Relaxed crystal structures

Ca2CoNiSi6 (Amm2), relaxed in r2SCAN:
{"group": "Amm2", "cell": {"a": 5.697, "b": 5.719, "c": 9.693}, "sites": [["Ca", "2a", 0, 0, 0.002], ["Ca", "2b", 0.5, 0, 0.5], ["Co", "2a", 0, 0, 0.647], ["Ni", "2b", 0.5, 0, 0.1478], ["Si", "2a", 0, 0, 0.4173], ["Si", "2b", 0.5, 0, 0.9135], ["Si", "8f", 0.2471, 0.2543, 0.2531]]}

CaNi2Bi2 (P4/nmm), relaxed in r2SCAN:
{"group": "P4/nmm", "origin": 2, "cell": {"a": 4.599, "c": 10.292}, "sites": [["Ca", "2c", 0.25, 0.25, 0.2305], ["Ni", "2a", 0.75, 0.25, 0], ["Ni", "2c", 0.25, 0.25, 0.6269], ["Bi", "2b", 0.75, 0.25, 0.5], ["Bi", "2c", 0.25, 0.25, 0.8747]]}

Ca2CoNiSi6 (Amm2), relaxed in r2SCAN:
{"group": "Amm2", "cell": {"a": 4.047, "b": 3.883, "c": 21.212}, "sites": [["Ca", "2b", 0.5, 0, 0.167], ["Ca", "2b", 0.5, 0, 0.8318], ["Ni", "2a", 0, 0, 0.3904], ["Co", "2a", 0, 0, 0.6068], ["Si", "2a", 0, 0, 0.2814], ["Si", "2a", 0, 0, 0.7145], ["Si", "2a", 0, 0, 0.0552], ["Si", "2a", 0, 0, 0.9443], ["Si", "2b", 0.5, 0, 0.4443], ["Si", "2b", 0.5, 0, 0.5555]]}

Ca2CoNiSi6 (P4mm), relaxed in r2SCAN:
{"group": "P4mm", "cell": {"a": 4.03, "c": 9.721}, "sites": [["Ca", "1a", 0, 0, 0], ["Ca", "1b", 0.5, 0.5, 0.5028], ["Co", "1a", 0, 0, 0.6482], ["Ni", "1b", 0.5, 0.5, 0.1469], ["Si", "1a", 0, 0, 0.4184], ["Si", "1b", 0.5, 0.5, 0.9131], ["Si", "2c", 0.5, 0, 0.2558], ["Si", "2c", 0.5, 0, 0.7512]]}
